Relaxed structures from a DFT study of these cases:
- HfCl4 adsorbed on a full inhibitor layer of iodoethane (bound by EtI → C2H4* + I* + ½ H2; 2.7 per nm²) on bare W(110)
- the reaction HfCl4 → HfCl3* + Cl* at a full inhibitor layer of iodoethane (bound by EtI → C2H4* + I* + ½ H2; 2.7 per nm²) on bare W(110)
- the reaction [I]* + HfCl4 → Cl* + [I]HfCl3 at a full inhibitor layer of iodoethane (bound by EtI → C2H4* + I* + ½ H2; 2.7 per nm²) on bare W(110)
- HfCl4 adsorbed on a full inhibitor layer of iodoethane (bound by EtI → C2H4* + I* + ½ H2; 2.7 per nm²), less one molecule per cell, on bare W(110)
- the reaction [I]* + HfCl4 → Cl* + [I]HfCl3* at a full inhibitor layer of iodoethane (bound by EtI → C2H4* + I* + ½ H2; 2.7 per nm²), less one molecule per cell, on bare W(110)
- the reaction HfCl4 → HfCl3* + Cl* at a full inhibitor layer of iodoethane (bound by EtI → C2H4* + I* + ½ H2; 2.7 per nm²), less one molecule per cell, on bare W(110)

They can include metastable forms and reference structures, such as a clean host or a free molecule. Learned potentials proposed many of the starting structures, and made any amorphous part.

A slab (C8Cl4H16HfI4W84), relaxed in r2SCAN+rVV10 with the first 42 atoms held:
117
Lattice="12.9382 0 0 -5.9863 11.47 0 0 0 27.5" pbc="T T F"
W 3.862 0.273 6
W 11.586 0.819 6
W 6.373 1.365 6
W 1.159 1.912 6
W 8.883 2.458 6
W 3.669 3.004 6
W -1.545 3.55 6
W 6.179 4.096 6
W 0.965 4.643 6
W 8.69 5.189 6
W 3.476 5.735 6
W -1.738 6.281 6
W 5.986 6.827 6
W 0.772 7.374 6
W 8.497 7.92 6
W 3.283 8.466 6
W -1.931 9.012 6
W 5.793 9.558 6
W 0.579 10.104 6
W -4.635 10.651 6
W 3.09 11.197 6
W 0 0 8.235
W 7.724 0.546 8.235
W 2.51 1.092 8.235
W 10.235 1.639 8.235
W 5.021 2.185 8.235
W -0.193 2.731 8.235
W 7.531 3.277 8.235
W 2.317 3.823 8.235
W 10.042 4.37 8.235
W 4.828 4.916 8.235
W -0.386 5.462 8.235
W 7.338 6.008 8.235
W 2.124 6.554 8.235
W -3.09 7.101 8.235
W 4.635 7.647 8.235
W -0.579 8.193 8.235
W 7.145 8.739 8.235
W 1.931 9.285 8.235
W -3.283 9.832 8.235
W 4.441 10.378 8.235
W -0.772 10.924 8.235
W 1.152 1.915 10.443
W 3.854 0.263 10.479
W 11.586 0.81 10.484
W 6.371 1.372 10.508
W 8.877 2.459 10.461
W 3.677 2.999 10.453
W -1.538 3.562 10.457
W 6.173 4.091 10.465
W 0.964 4.633 10.469
W 8.686 5.181 10.471
W 3.481 5.744 10.467
W -1.731 6.279 10.484
W 5.992 6.831 10.466
W 0.758 7.372 10.473
W 8.49 7.924 10.466
W 3.297 8.48 10.465
W -1.92 9.017 10.493
W 5.784 9.535 10.49
W 0.574 10.098 10.477
W -4.631 10.641 10.469
W 3.081 11.201 10.463
W 0.008 0.025 12.612
W 7.708 0.584 12.634
W 2.473 1.06 12.597
W 10.239 1.611 12.616
W 2.305 3.87 12.613
W 10.024 4.322 12.632
W 4.756 4.895 12.62
W 7.404 6 12.613
W 2.149 6.583 12.625
W -3.066 7.036 12.615
W 1.934 9.296 12.586
W 5.017 2.248 12.657
W -0.205 2.698 12.729
W -0.362 5.434 12.736
W 4.623 7.627 12.741
W -0.567 8.2 12.671
W 7.164 8.669 12.663
W -3.296 9.818 12.68
W 4.476 10.41 12.746
W 7.535 3.286 12.76
W -0.812 10.903 12.752
C 0.745 3.844 14.43
C 4.728 6.283 14.539
C 10.401 0.31 14.577
C 8.708 3.838 14.606
C 7.492 4.661 14.575
H 4.543 5.162 14.643
C 3.479 7.055 14.6
C 5.634 10.966 14.581
H 12.562 0.09 14.708
H 10.633 1.407 14.667
H 1.858 3.819 14.655
H 9.654 4.439 14.716
H 7.726 5.767 14.669
H 2.536 6.432 14.689
C -0.001 2.659 14.925
H 0.405 4.8 14.861
I 3.978 1.036 14.965
I -1.418 6.893 15.003
I 1.037 10.474 14.956
H 5.542 6.555 15.207
H 3.405 7.928 15.249
I -4.481 9.114 15.186
H 9.617 0.053 15.282
H 8.753 3.005 15.304
H 6.682 4.408 15.258
H 5.686 10.117 15.258
H 0.616 1.894 15.388
H -0.876 2.91 15.522
Cl 3.612 4.427 17.124
Cl 1.38 7.536 17.438
Cl 5.212 8.043 17.534
Hf 3.436 6.599 17.913
Cl 3.422 6.344 20.195

A slab (C8Cl4H16HfI4W84), relaxed in r2SCAN+rVV10 with the first 42 atoms held:
117
Lattice="12.9382 0 0 -5.9863 11.47 0 0 0 27.5" pbc="T T F"
W 3.862 0.273 6
W 11.586 0.819 6
W 6.373 1.365 6
W 1.159 1.912 6
W 8.883 2.458 6
W 3.669 3.004 6
W -1.545 3.55 6
W 6.179 4.096 6
W 0.965 4.643 6
W 8.69 5.189 6
W 3.476 5.735 6
W -1.738 6.281 6
W 5.986 6.827 6
W 0.772 7.374 6
W 8.497 7.92 6
W 3.283 8.466 6
W -1.931 9.012 6
W 5.793 9.558 6
W 0.579 10.104 6
W -4.635 10.651 6
W 3.09 11.197 6
W 0 0 8.235
W 7.724 0.546 8.235
W 2.51 1.092 8.235
W 10.235 1.639 8.235
W 5.021 2.185 8.235
W -0.193 2.731 8.235
W 7.531 3.277 8.235
W 2.317 3.823 8.235
W 10.042 4.37 8.235
W 4.828 4.916 8.235
W -0.386 5.462 8.235
W 7.338 6.008 8.235
W 2.124 6.554 8.235
W -3.09 7.101 8.235
W 4.635 7.647 8.235
W -0.579 8.193 8.235
W 7.145 8.739 8.235
W 1.931 9.285 8.235
W -3.283 9.832 8.235
W 4.441 10.378 8.235
W -0.772 10.924 8.235
W 1.153 1.914 10.441
W 3.854 0.265 10.48
W 11.585 0.81 10.482
W 6.371 1.373 10.51
W 8.877 2.458 10.462
W 3.678 3 10.455
W -1.538 3.562 10.456
W 6.173 4.092 10.467
W 0.963 4.633 10.467
W 8.685 5.18 10.471
W 3.482 5.743 10.47
W -1.732 6.279 10.482
W 5.992 6.83 10.467
W 0.758 7.373 10.471
W 8.491 7.921 10.465
W 3.297 8.478 10.466
W -1.922 9.019 10.492
W 5.785 9.535 10.488
W 0.573 10.1 10.478
W -4.63 10.64 10.467
W 3.081 11.201 10.465
W 0.012 0.023 12.61
W 7.71 0.584 12.636
W 2.473 1.06 12.602
W 10.241 1.608 12.619
W 2.303 3.87 12.61
W 10.025 4.324 12.632
W 4.756 4.899 12.63
W 7.4 5.999 12.613
W 2.147 6.587 12.622
W -3.062 7.036 12.611
W 1.932 9.297 12.589
W 5.015 2.249 12.659
W -0.208 2.701 12.722
W -0.366 5.438 12.733
W -0.568 8.203 12.667
W 7.161 8.668 12.657
W -3.296 9.817 12.669
W 4.478 10.408 12.743
W 7.537 3.286 12.762
W 4.621 7.621 12.751
W -0.808 10.905 12.755
C 0.74 3.854 14.417
C 10.422 0.298 14.579
H 1.853 3.825 14.648
C 8.717 3.846 14.603
C 7.494 4.657 14.576
C 4.678 6.281 14.573
C 3.443 7.07 14.589
C 5.66 10.96 14.567
H 12.586 0.088 14.699
H 10.648 1.396 14.673
H 9.657 4.46 14.709
H 4.483 5.163 14.669
H 7.714 5.765 14.672
H 2.503 6.438 14.673
H 0.399 4.811 14.846
C -0.009 2.673 14.913
I 3.97 1.033 14.97
I -1.372 6.909 15.021
I 1.043 10.478 14.963
I -4.485 9.004 15.2
H 5.713 10.107 15.237
H 9.645 0.032 15.29
H 8.774 3.016 15.304
H 6.69 4.398 15.261
H 5.474 6.556 15.263
H 3.358 7.896 15.292
H 0.605 1.905 15.37
H -0.879 2.925 15.517
Cl 5.636 8.498 17.479
Cl 0.799 0.415 17.645
Hf 7.497 9.666 18.286
Cl -3.464 8.494 18.618
Cl 6.822 9.959 20.472

A slab (C8H16I4W84), relaxed in r2SCAN+rVV10 with the first 42 atoms held:
112
Lattice="12.9382 0 0 -5.9863 11.47 0 0 0 22.5" pbc="T T F"
W 3.862 0.273 6
W 11.586 0.819 6
W 6.373 1.365 6
W 1.159 1.912 6
W 8.883 2.458 6
W 3.669 3.004 6
W -1.545 3.55 6
W 6.179 4.096 6
W 0.965 4.643 6
W 8.69 5.189 6
W 3.476 5.735 6
W -1.738 6.281 6
W 5.986 6.827 6
W 0.772 7.374 6
W 8.497 7.92 6
W 3.283 8.466 6
W -1.931 9.012 6
W 5.793 9.558 6
W 0.579 10.104 6
W -4.635 10.651 6
W 3.09 11.197 6
W 0 0 8.235
W 7.724 0.546 8.235
W 2.51 1.092 8.235
W 10.235 1.639 8.235
W 5.021 2.185 8.235
W -0.193 2.731 8.235
W 7.531 3.277 8.235
W 2.317 3.823 8.235
W 10.042 4.37 8.235
W 4.828 4.916 8.235
W -0.386 5.462 8.235
W 7.338 6.008 8.235
W 2.124 6.554 8.235
W -3.09 7.101 8.235
W 4.635 7.647 8.235
W -0.579 8.193 8.235
W 7.145 8.739 8.235
W 1.931 9.285 8.235
W -3.283 9.832 8.235
W 4.441 10.378 8.235
W -0.772 10.924 8.235
W 1.153 1.914 10.442
W 3.853 0.263 10.479
W 11.586 0.809 10.483
W 6.371 1.373 10.508
W 8.876 2.458 10.46
W 3.678 3.001 10.455
W -1.538 3.562 10.456
W 6.173 4.092 10.467
W 0.963 4.633 10.467
W 8.685 5.181 10.471
W 3.483 5.743 10.47
W -1.732 6.279 10.483
W 5.992 6.83 10.467
W 0.759 7.372 10.47
W 8.492 7.923 10.468
W 3.296 8.479 10.466
W -1.921 9.018 10.49
W 5.785 9.534 10.489
W 0.573 10.099 10.477
W -4.63 10.641 10.468
W 3.08 11.201 10.463
W 0.008 0.024 12.611
W 7.709 0.583 12.634
W 2.473 1.058 12.599
W 10.239 1.61 12.614
W 2.304 3.87 12.611
W 10.024 4.325 12.632
W 4.757 4.9 12.631
W 7.402 6.002 12.613
W 2.146 6.584 12.621
W -3.063 7.035 12.615
W 1.933 9.297 12.588
W 5.016 2.251 12.657
W -0.205 2.699 12.727
W -0.365 5.436 12.733
W 4.623 7.622 12.748
W -0.567 8.201 12.663
W 7.164 8.668 12.664
W -3.295 9.817 12.679
W 4.475 10.409 12.745
W 7.536 3.286 12.761
W -0.812 10.902 12.75
C 0.745 3.84 14.43
C 10.402 0.308 14.575
C 8.712 3.845 14.603
C 7.491 4.659 14.575
C 4.676 6.291 14.575
C 3.438 7.076 14.585
C 5.635 10.965 14.578
H 12.563 0.089 14.704
H 10.633 1.406 14.665
H 1.859 3.814 14.653
H 9.654 4.457 14.707
H 4.484 5.173 14.671
H 7.714 5.767 14.668
H 2.5 6.44 14.668
C -0.002 2.654 14.922
H 0.403 4.796 14.858
I 3.977 1.048 14.971
I -1.375 6.909 15.022
I 1.037 10.476 14.965
I -4.468 9.117 15.188
H 9.617 0.05 15.279
H 8.767 3.015 15.303
H 6.684 4.401 15.258
H 5.474 6.567 15.262
H 3.344 7.905 15.283
H 5.69 10.117 15.255
H 0.613 1.885 15.382
H -0.875 2.905 15.52

A slab (C8H16I4W84), relaxed in r2SCAN+rVV10 with the first 42 atoms held:
112
Lattice="12.9382 0 0 -5.9863 11.47 0 0 0 22.5" pbc="T T F"
W 3.862 0.273 6
W 11.586 0.819 6
W 6.373 1.365 6
W 1.159 1.912 6
W 8.883 2.458 6
W 3.669 3.004 6
W -1.545 3.55 6
W 6.179 4.096 6
W 0.965 4.643 6
W 8.69 5.189 6
W 3.476 5.735 6
W -1.738 6.281 6
W 5.986 6.827 6
W 0.772 7.374 6
W 8.497 7.92 6
W 3.283 8.466 6
W -1.931 9.012 6
W 5.793 9.558 6
W 0.579 10.104 6
W -4.635 10.651 6
W 3.09 11.197 6
W 0 0 8.235
W 7.724 0.546 8.235
W 2.51 1.092 8.235
W 10.235 1.639 8.235
W 5.021 2.185 8.235
W -0.193 2.731 8.235
W 7.531 3.277 8.235
W 2.317 3.823 8.235
W 10.042 4.37 8.235
W 4.828 4.916 8.235
W -0.386 5.462 8.235
W 7.338 6.008 8.235
W 2.124 6.554 8.235
W -3.09 7.101 8.235
W 4.635 7.647 8.235
W -0.579 8.193 8.235
W 7.145 8.739 8.235
W 1.931 9.285 8.235
W -3.283 9.832 8.235
W 4.441 10.378 8.235
W -0.772 10.924 8.235
W 6.176 4.1 10.45
W 3.859 0.266 10.48
W 11.588 0.816 10.477
W 6.366 1.375 10.496
W 1.171 1.915 10.461
W 8.892 2.446 10.469
W 3.674 2.995 10.474
W -1.549 3.552 10.462
W 0.961 4.626 10.473
W 8.678 5.173 10.481
W 3.473 5.749 10.47
W -1.73 6.28 10.462
W 5.992 6.823 10.476
W 0.763 7.375 10.467
W 8.502 7.912 10.461
W 3.291 8.479 10.469
W -1.93 9.023 10.481
W 5.788 9.535 10.489
W 0.576 10.099 10.48
W -4.631 10.646 10.464
W 3.083 11.202 10.462
W 0 0.019 12.583
W 7.728 0.551 12.625
W 5.034 2.205 12.624
W 2.332 3.851 12.627
W 10.071 4.38 12.596
W 4.817 4.9 12.648
W 7.341 5.997 12.633
W 2.129 6.525 12.637
W -3.121 7.122 12.644
W 1.917 9.285 12.608
W -3.311 9.802 12.618
W 2.5 1.095 12.678
W 10.199 1.641 12.658
W -0.416 5.456 12.671
W 4.579 7.588 12.737
W -0.587 8.169 12.656
W 7.108 8.759 12.669
W -0.78 10.927 12.748
W -0.185 2.719 12.757
W 7.54 3.257 12.781
W 4.446 10.375 12.764
C 9.3 3.082 14.346
C 1.485 2.732 14.423
C 6.213 10.268 14.352
C 4.683 6.305 14.593
C 3.415 7.047 14.593
H 6.836 11.177 14.638
H 9.885 2.158 14.669
H 2.069 3.66 14.712
H 9.913 3.97 14.688
H 4.541 5.187 14.713
H 2.528 6.366 14.707
H 6.78 9.379 14.742
H 2.047 1.864 14.815
C 0.078 2.78 14.918
C 7.926 3.111 14.921
C 4.832 10.378 14.912
I 1.165 10.634 15.002
I 8.384 6.885 15.134
I -2.647 10.877 15.081
I -0.475 6.818 15.178
H 5.47 6.627 15.269
H 3.294 7.89 15.27
H 7.607 2.195 15.411
H -0.2 3.713 15.404
H -0.23 1.915 15.502
H 7.702 3.995 15.511
H 4.503 9.513 15.482
H 4.644 11.302 15.457

A slab (C8Cl4H16HfI4W84), relaxed in r2SCAN+rVV10 with the first 42 atoms held:
117
Lattice="12.9382 0 0 -5.9863 11.47 0 0 0 27.5" pbc="T T F"
W 3.862 0.273 6
W 11.586 0.819 6
W 6.373 1.365 6
W 1.159 1.912 6
W 8.883 2.458 6
W 3.669 3.004 6
W -1.545 3.55 6
W 6.179 4.096 6
W 0.965 4.643 6
W 8.69 5.189 6
W 3.476 5.735 6
W -1.738 6.281 6
W 5.986 6.827 6
W 0.772 7.374 6
W 8.497 7.92 6
W 3.283 8.466 6
W -1.931 9.012 6
W 5.793 9.558 6
W 0.579 10.104 6
W -4.635 10.651 6
W 3.09 11.197 6
W 0 0 8.235
W 7.724 0.546 8.235
W 2.51 1.092 8.235
W 10.235 1.639 8.235
W 5.021 2.185 8.235
W -0.193 2.731 8.235
W 7.531 3.277 8.235
W 2.317 3.823 8.235
W 10.042 4.37 8.235
W 4.828 4.916 8.235
W -0.386 5.462 8.235
W 7.338 6.008 8.235
W 2.124 6.554 8.235
W -3.09 7.101 8.235
W 4.635 7.647 8.235
W -0.579 8.193 8.235
W 7.145 8.739 8.235
W 1.931 9.285 8.235
W -3.283 9.832 8.235
W 4.441 10.378 8.235
W -0.772 10.924 8.235
W 1.168 1.914 10.449
W 3.867 0.276 10.468
W 11.597 0.819 10.479
W 6.382 1.374 10.478
W 8.892 2.472 10.466
W 3.674 3.002 10.471
W -1.539 3.552 10.462
W 6.168 4.104 10.463
W 0.959 4.62 10.474
W 8.687 5.19 10.486
W 3.479 5.749 10.471
W -1.743 6.265 10.497
W 5.983 6.823 10.457
W 0.764 7.379 10.46
W 8.499 7.923 10.48
W 3.278 8.489 10.487
W -1.932 9.004 10.475
W 5.785 9.54 10.463
W 0.575 10.113 10.465
W -4.619 10.649 10.459
W 3.083 11.201 10.467
W 7.735 0.572 12.622
W 2.531 1.085 12.642
W 10.267 1.6 12.636
W 4.995 2.214 12.638
W 2.275 3.834 12.63
W 7.278 5.981 12.607
W 2.105 6.55 12.582
W -0.56 8.231 12.606
W 7.156 8.733 12.608
W -5.968 11.468 12.604
W -0.191 2.702 12.739
W 7.549 3.28 12.706
W 10.025 4.325 12.723
W 4.829 4.935 12.674
W -0.42 5.452 12.682
W -3.102 7.1 12.722
W 1.961 9.28 12.664
W -3.273 9.844 12.656
W 4.497 10.413 12.731
W -0.749 10.919 12.659
W 4.612 7.644 12.759
C 2.852 7.734 14.362
C 0.756 3.78 14.507
C 10.451 0.183 14.598
H 2.222 6.825 14.645
C 5.722 10.89 14.568
H 12.606 0.072 14.695
H 10.63 1.281 14.728
H 1.851 3.715 14.747
Cl 4.664 3.579 14.779
H 2.302 8.627 14.759
C 7.955 3.528 14.903
C 9.425 3.973 14.879
H 0.407 4.742 14.894
C 4.236 7.6 14.906
C -0.032 2.618 14.952
I -1.172 7.063 15.024
I 7.902 7.348 15.011
I 0.735 11.196 15.123
H 7.203 4.277 15.194
H 9.603 5.007 15.231
H 5.832 10.034 15.23
I -3.267 11.211 15.156
H 7.734 2.513 15.272
H 10.141 3.277 15.346
H 3.68 11.333 15.279
H 0.542 1.812 15.397
H 4.42 6.662 15.429
H 4.583 8.449 15.491
H -0.899 2.88 15.555
Hf 8.611 3.892 17.053
Cl 9.111 1.759 17.798
Cl 6.591 4.597 17.961
Cl -2.721 5.306 17.993

A slab (C8Cl4H16HfI4W84), relaxed in r2SCAN+rVV10 with the first 42 atoms held:
117
Lattice="12.9382 0 0 -5.9863 11.47 0 0 0 27.5" pbc="T T F"
W 3.862 0.273 6
W 11.586 0.819 6
W 6.373 1.365 6
W 1.159 1.912 6
W 8.883 2.458 6
W 3.669 3.004 6
W -1.545 3.55 6
W 6.179 4.096 6
W 0.965 4.643 6
W 8.69 5.189 6
W 3.476 5.735 6
W -1.738 6.281 6
W 5.986 6.827 6
W 0.772 7.374 6
W 8.497 7.92 6
W 3.283 8.466 6
W -1.931 9.012 6
W 5.793 9.558 6
W 0.579 10.104 6
W -4.635 10.651 6
W 3.09 11.197 6
W 0 0 8.235
W 7.724 0.546 8.235
W 2.51 1.092 8.235
W 10.235 1.639 8.235
W 5.021 2.185 8.235
W -0.193 2.731 8.235
W 7.531 3.277 8.235
W 2.317 3.823 8.235
W 10.042 4.37 8.235
W 4.828 4.916 8.235
W -0.386 5.462 8.235
W 7.338 6.008 8.235
W 2.124 6.554 8.235
W -3.09 7.101 8.235
W 4.635 7.647 8.235
W -0.579 8.193 8.235
W 7.145 8.739 8.235
W 1.931 9.285 8.235
W -3.283 9.832 8.235
W 4.441 10.378 8.235
W -0.772 10.924 8.235
W 1.161 1.924 10.437
W 3.866 0.282 10.471
W 11.588 0.806 10.474
W 6.374 1.364 10.485
W 8.891 2.445 10.461
W 3.683 3.016 10.48
W -1.54 3.561 10.461
W 6.174 4.096 10.495
W 0.961 4.631 10.476
W 8.681 5.187 10.482
W 3.482 5.744 10.482
W -1.738 6.285 10.486
W 5.987 6.816 10.488
W 0.758 7.371 10.458
W 8.498 7.908 10.466
W 3.285 8.479 10.461
W -1.936 9.02 10.486
W 5.791 9.533 10.48
W 0.578 10.104 10.473
W -4.634 10.64 10.46
W 3.087 11.195 10.453
W 0.018 0.027 12.588
W 7.74 0.544 12.618
W 2.506 1.087 12.593
W 10.206 1.615 12.631
W 2.282 3.856 12.622
W 10.068 4.363 12.593
W 2.113 6.561 12.603
W -0.564 8.201 12.611
W 1.916 9.29 12.614
W -3.313 9.783 12.619
W 5.002 2.212 12.664
W -0.203 2.701 12.716
W 7.565 3.241 12.7
W -0.403 5.446 12.731
W 7.346 6.017 12.656
W -3.102 7.091 12.703
W 4.59 7.596 12.722
W 7.11 8.768 12.652
W -0.784 10.946 12.743
W 4.812 4.919 12.77
W 4.46 10.375 12.756
C 9.3 3.116 14.358
C 6.212 10.237 14.353
C 0.713 3.774 14.488
C 3.173 7.265 14.533
H 9.84 2.195 14.715
H 1.811 3.72 14.729
H 7.227 3.931 14.682
H 9.959 3.983 14.696
H 2.368 6.478 14.666
C 4.513 6.685 14.721
H 6.771 9.32 14.711
H 6.836 11.121 14.677
C -0.074 2.597 14.917
Cl 4.708 3.272 14.887
H 0.353 4.724 14.906
C 4.832 10.345 14.911
C 7.939 3.138 15.025
I 1.102 10.683 15.001
I -2.735 11.174 14.982
H 4.534 5.644 15.058
I -1.129 7.101 15.064
H 2.909 8.142 15.118
H 7.49 2.16 15.189
H 5.234 7.251 15.313
H 0.497 1.792 15.369
I 8.036 6.534 15.407
H -0.964 2.844 15.493
H 4.486 9.479 15.469
H 4.649 11.263 15.468
Hf 8.413 3.923 17.06
Cl -2.448 4.841 17.642
Cl 8.822 1.734 17.776
Cl 6.584 4.565 18.324

A slab (C8ClH16I3W84), relaxed in r2SCAN+rVV10 with the first 42 atoms held:
112
Lattice="12.9382 0 0 -5.9863 11.47 0 0 0 27.5" pbc="T T F"
W 3.862 0.273 6
W 11.586 0.819 6
W 6.373 1.365 6
W 1.159 1.912 6
W 8.883 2.458 6
W 3.669 3.004 6
W -1.545 3.55 6
W 6.179 4.096 6
W 0.965 4.643 6
W 8.69 5.189 6
W 3.476 5.735 6
W -1.738 6.281 6
W 5.986 6.827 6
W 0.772 7.374 6
W 8.497 7.92 6
W 3.283 8.466 6
W -1.931 9.012 6
W 5.793 9.558 6
W 0.579 10.104 6
W -4.635 10.651 6
W 3.09 11.197 6
W 0 0 8.235
W 7.724 0.546 8.235
W 2.51 1.092 8.235
W 10.235 1.639 8.235
W 5.021 2.185 8.235
W -0.193 2.731 8.235
W 7.531 3.277 8.235
W 2.317 3.823 8.235
W 10.042 4.37 8.235
W 4.828 4.916 8.235
W -0.386 5.462 8.235
W 7.338 6.008 8.235
W 2.124 6.554 8.235
W -3.09 7.101 8.235
W 4.635 7.647 8.235
W -0.579 8.193 8.235
W 7.145 8.739 8.235
W 1.931 9.285 8.235
W -3.283 9.832 8.235
W 4.441 10.378 8.235
W -0.772 10.924 8.235
W 1.155 1.92 10.437
W 6.17 4.088 10.445
W 3.863 0.276 10.469
W 11.588 0.801 10.477
W 6.365 1.373 10.508
W 8.893 2.448 10.472
W 3.678 3.005 10.468
W -1.543 3.559 10.463
W 0.96 4.635 10.472
W 8.685 5.184 10.49
W 3.475 5.744 10.468
W -1.734 6.283 10.482
W 5.999 6.828 10.48
W 0.755 7.371 10.462
W 8.496 7.912 10.471
W 3.296 8.483 10.464
W -1.934 9.015 10.491
W 5.792 9.535 10.498
W 0.576 10.102 10.472
W -4.635 10.635 10.466
W 3.086 11.203 10.458
W 0.029 0.008 12.609
W 7.749 0.553 12.636
W 2.481 1.065 12.588
W 2.304 3.871 12.629
W 10.06 4.352 12.602
W 7.328 5.965 12.59
W 2.129 6.566 12.617
W -0.588 8.198 12.637
W 1.924 9.297 12.593
W -3.282 9.817 12.604
W 10.193 1.627 12.651
W 5.021 2.245 12.671
W -0.195 2.7 12.71
W 4.79 4.912 12.656
W -0.381 5.431 12.729
W -3.089 7.105 12.723
W 4.58 7.6 12.729
W 7.136 8.76 12.697
W 7.524 3.245 12.788
W 4.457 10.385 12.784
W -0.776 10.902 12.751
C 9.299 3.097 14.358
C 0.705 3.828 14.445
C 6.206 10.299 14.41
C 4.646 6.333 14.59
C 3.383 7.084 14.57
H 9.859 2.166 14.685
H 1.818 3.812 14.677
H 9.928 3.985 14.684
H 4.494 5.216 14.712
H 2.474 6.411 14.661
Cl 8.017 7.026 14.698
H 6.814 11.2 14.709
H 6.76 9.418 14.809
C -0.045 2.635 14.909
C 7.924 3.158 14.929
H 0.341 4.778 14.868
C 4.803 10.4 14.927
I 3.956 0.947 14.967
I 1.145 10.56 14.995
I -1.272 7.05 15.085
H 5.427 6.651 15.276
H 3.253 7.918 15.254
H 0.555 1.855 15.367
H 7.594 2.265 15.454
H -0.939 2.869 15.485
H 7.704 4.068 15.483
H 4.467 9.536 15.495
H 4.598 11.325 15.465

A slab (C6Cl4H12HfI3W84), relaxed in r2SCAN+rVV10 with the first 42 atoms held:
110
Lattice="12.9382 0 0 -5.9863 11.47 0 0 0 25" pbc="T T F"
W 3.862 0.273 6
W 11.586 0.819 6
W 6.373 1.365 6
W 1.159 1.912 6
W 8.883 2.458 6
W 3.669 3.004 6
W -1.545 3.55 6
W 6.179 4.096 6
W 0.965 4.643 6
W 8.69 5.189 6
W 3.476 5.735 6
W -1.738 6.281 6
W 5.986 6.827 6
W 0.772 7.374 6
W 8.497 7.92 6
W 3.283 8.466 6
W -1.931 9.012 6
W 5.793 9.558 6
W 0.579 10.104 6
W -4.635 10.651 6
W 3.09 11.197 6
W 0 0 8.235
W 7.724 0.546 8.235
W 2.51 1.092 8.235
W 10.235 1.639 8.235
W 5.021 2.185 8.235
W -0.193 2.731 8.235
W 7.531 3.277 8.235
W 2.317 3.823 8.235
W 10.042 4.37 8.235
W 4.828 4.916 8.235
W -0.386 5.462 8.235
W 7.338 6.008 8.235
W 2.124 6.554 8.235
W -3.09 7.101 8.235
W 4.635 7.647 8.235
W -0.579 8.193 8.235
W 7.145 8.739 8.235
W 1.931 9.285 8.235
W -3.283 9.832 8.235
W 4.441 10.378 8.235
W -0.772 10.924 8.235
W 5.989 6.827 10.449
W 3.852 0.268 10.477
W 11.584 0.815 10.483
W 6.371 1.366 10.511
W 1.146 1.928 10.469
W 8.882 2.454 10.469
W 3.666 2.998 10.481
W -1.537 3.554 10.475
W 6.173 4.082 10.464
W 0.964 4.631 10.485
W 8.684 5.174 10.467
W 3.471 5.735 10.485
W -1.74 6.283 10.457
W 0.764 7.375 10.467
W 8.496 7.922 10.468
W 3.296 8.473 10.454
W -1.925 9.027 10.483
W 5.788 9.537 10.469
W 0.579 10.092 10.467
W -4.628 10.65 10.466
W 3.083 11.199 10.464
W 0.022 0.022 12.604
W 7.731 0.574 12.634
W 2.469 1.063 12.618
W 10.243 1.596 12.625
W 4.804 4.9 12.61
W 7.368 5.975 12.603
W 2.13 6.52 12.644
W -3.133 7.081 12.591
W 7.145 8.673 12.622
W 1.941 9.274 12.566
W 5.031 2.223 12.655
W 2.327 3.833 12.735
W 10.017 4.362 12.651
W -0.458 5.487 12.669
W 4.622 7.621 12.712
W -0.572 8.185 12.657
W -3.281 9.823 12.68
W 4.481 10.39 12.72
W -0.786 10.878 12.73
W -0.207 2.754 12.764
W 7.549 3.275 12.765
C 5.733 10.881 14.543
C 10.452 0.15 14.584
C 8.762 3.854 14.598
C 7.503 4.611 14.589
C 4.758 6.336 14.555
C 3.527 7.125 14.576
H 12.64 0.05 14.67
H 10.564 1.256 14.714
H 9.67 4.535 14.689
H 4.609 5.227 14.671
H 7.67 5.718 14.689
H 2.571 6.504 14.669
I 4 0.821 14.918
Cl -0.696 6.953 14.9
I 1.079 10.442 14.944
I -4.145 8.548 15.036
Hf 0.533 4.72 15.172
H 5.564 6.633 15.223
H 5.844 10.025 15.205
H 8.874 3.042 15.312
H 6.712 4.314 15.275
H 3.438 7.954 15.274
H 3.706 11.28 15.283
Cl -0.422 2.534 15.355
Cl 2.738 3.85 15.352
Cl 0.268 5.206 17.504
